Relaxed surfaces of SnAs4Al2Zn2Se (I-4m2)

Miller indices refer to the conventional cell with roughly a = 4.1 Å, c = 28.6 Å. A slab's termination, or an adsorbate's site, needn't be the most stable one. Unless it was free, the lattice is the bulk crystal's, which may come from another functional.

A (001) slab (4 Al, 8 As, 2 Se, 2 Sn and 4 Zn atoms), relaxed in r2SCAN with the first 6 atoms held:
20
Lattice="5.7929 0 0 0 5.7929 0 0 0 28.5589" pbc="T T F"
Al 0 0 12.583
Al 2.896 2.896 12.583
As 1.448 1.448 14.055
As 4.345 4.345 14.055
Sn 2.896 0 15.681
Sn 0 2.896 15.681
Zn 0 0 8.347
Se 1.589 1.588 8.471
Se 4.204 4.205 8.471
Zn 2.896 0 9.926
Zn 0 2.896 9.925
As 4.349 1.445 11.312
As 1.444 4.348 11.312
As 4.348 1.451 17.307
As 1.445 4.342 17.307
Al 0 0 18.799
Al 2.896 2.896 18.798
As 1.629 1.268 20.138
As 4.164 4.525 20.138
Zn 0 2.896 20.335

A (116) slab (10 Al, 20 As, 5 Se, 5 Sn and 10 Zn atoms), relaxed in r2SCAN:
50
Lattice="5.7929 0 0 0 16.715 0 0 0 26.2476" pbc="T T F"
As 4.834 5.174 7.418
As 1.214 11.17 7.523
Sn 2.719 8.955 7.57
Se 4.335 0.869 8.166
Zn 5.491 3 8.327
As 1.019 6.631 8.287
Al 2.911 5.109 9.073
Al 2.679 12.166 9.1
As 4.54 13.613 9.131
Zn 5.551 15.882 9.239
Al 5.752 11.524 9.623
As 1.62 3.148 9.785
As 4.136 9.628 9.988
Zn 3.049 1.25 10.253
Sn 5.778 7.61 10.467
Se 1.589 15.997 10.793
As 4.309 5.535 11.095
Zn 3.136 14.062 11.146
As 1.577 12.039 11.465
Al 0.064 3.588 11.615
Al 3.021 10.162 12.118
As 4.458 1.7 12.23
As 1.418 8.278 12.593
Zn 0.121 16.523 12.751
Sn 2.861 6.175 13.124
Se 4.488 14.533 13.124
Zn 0.121 12.542 13.497
As 1.418 4.072 13.655
As 4.458 10.651 14.017
Al 3.021 2.188 14.13
Al 0.064 8.762 14.632
As 1.577 0.311 14.783
Zn 3.136 15.004 15.102
As 4.309 6.815 15.153
Se 1.589 13.068 15.455
Sn 5.778 4.74 15.781
Zn 3.049 11.1 15.994
As 4.136 2.722 16.259
As 1.62 9.202 16.463
Al 5.752 0.826 16.625
Zn 5.551 13.183 17.009
Al 2.679 0.184 17.148
As 4.54 15.452 17.117
Al 2.911 7.241 17.175
Zn 5.491 9.35 17.921
As 1.019 5.719 17.961
Se 4.335 11.481 18.082
As 1.214 1.18 18.724
Sn 2.719 3.395 18.678
As 4.834 7.176 18.83

A (001) slab (2 Al, 4 As, 1 Se, 1 Sn and 2 Zn atoms), relaxed in r2SCAN with the first 4 atoms held:
10
Lattice="4.0962 0 0 0 4.0962 0 0 0 26.9328" pbc="T T F"
As 2.048 0 11.511
Zn 0 0 12.878
Se 0 2.048 14.279
Zn 2.048 2.048 15.681
Sn 0 0 7.015
As 0 2.048 8.743
Al 2.048 2.048 10.176
As 2.048 0 17.074
Al 0 0 18.44
As 0 2.048 19.801

A (101) slab (6 Al, 12 As, 3 Se, 3 Sn and 6 Zn atoms), relaxed in r2SCAN with the first 10 atoms held:
30
Lattice="4.0962 0 0 -2.0481 14.4251 0 0 0 25.7734" pbc="T T F"
Al 2.048 2.194 11.195
As 0 3.454 11.376
Zn 2.048 7.582 11.968
As 0 8.935 12.162
Sn 2.048 13.262 12.782
As 2.048 0.447 13.013
Zn 0 4.517 13.597
Se 2.048 5.904 13.796
Al 0 9.905 14.37
As 2.048 11.361 14.579
As -0.002 4.063 7.132
Al 2.047 2.916 7.679
As 0 9.759 8.073
Sn 2.048 13.704 8.344
Zn 2.049 8.522 8.536
As 2.048 0.882 9.057
Zn -0.001 5.032 9.4
Se 2.048 6.438 9.769
Al 0 10.594 10.35
As 2.049 12.042 10.491
Al 2.049 1.43 15.338
As 0.001 2.759 15.335
Zn 2.048 6.961 16.06
As 0 8.326 16.205
Sn 2.048 12.74 16.884
Zn -0.001 4.353 17.126
As 0 14.324 17.275
Se 2.047 5.349 17.898
Al 0 9.965 17.945
As 2.048 10.991 18.857

A (103) slab (6 Al, 12 As, 3 Se, 3 Sn and 6 Zn atoms), relaxed in r2SCAN with the first 12 atoms held:
30
Lattice="4.0962 0 0 -2.0481 15.5448 0 0 0 25.3118" pbc="T T F"
As 2.048 8.384 10.647
Zn 2.048 3.798 10.903
As 0 5.053 11.443
Zn 0 0.413 11.676
Se 2.048 1.701 12.23
Al 0 12.723 12.514
As 2.048 13.893 13.017
Sn 2.048 9.068 13.171
Al 0 5.414 13.828
As 0 10.562 13.813
As 2.048 6.765 14.409
Zn 2.048 2.179 14.665
As 0 7.04 7.67
Zn 2.048 5.787 7.803
Se 2.048 3.332 8.367
Zn 0 2.112 8.539
Sn 2.048 10.512 8.938
As 2.048 15.371 9.165
Al 0 14.132 9.364
Al 0 7.076 10.089
As 0 11.878 10.148
As 0 3.429 15.184
Zn 2.048 14.566 15.474
Se 2.048 0.2 16.041
Al 0 10.922 16.29
As 2.048 12.259 16.357
Sn 2.048 7.526 16.985
Al 0 4.568 17.282
As 0 8.959 17.787
As 2.048 5.328 18.435
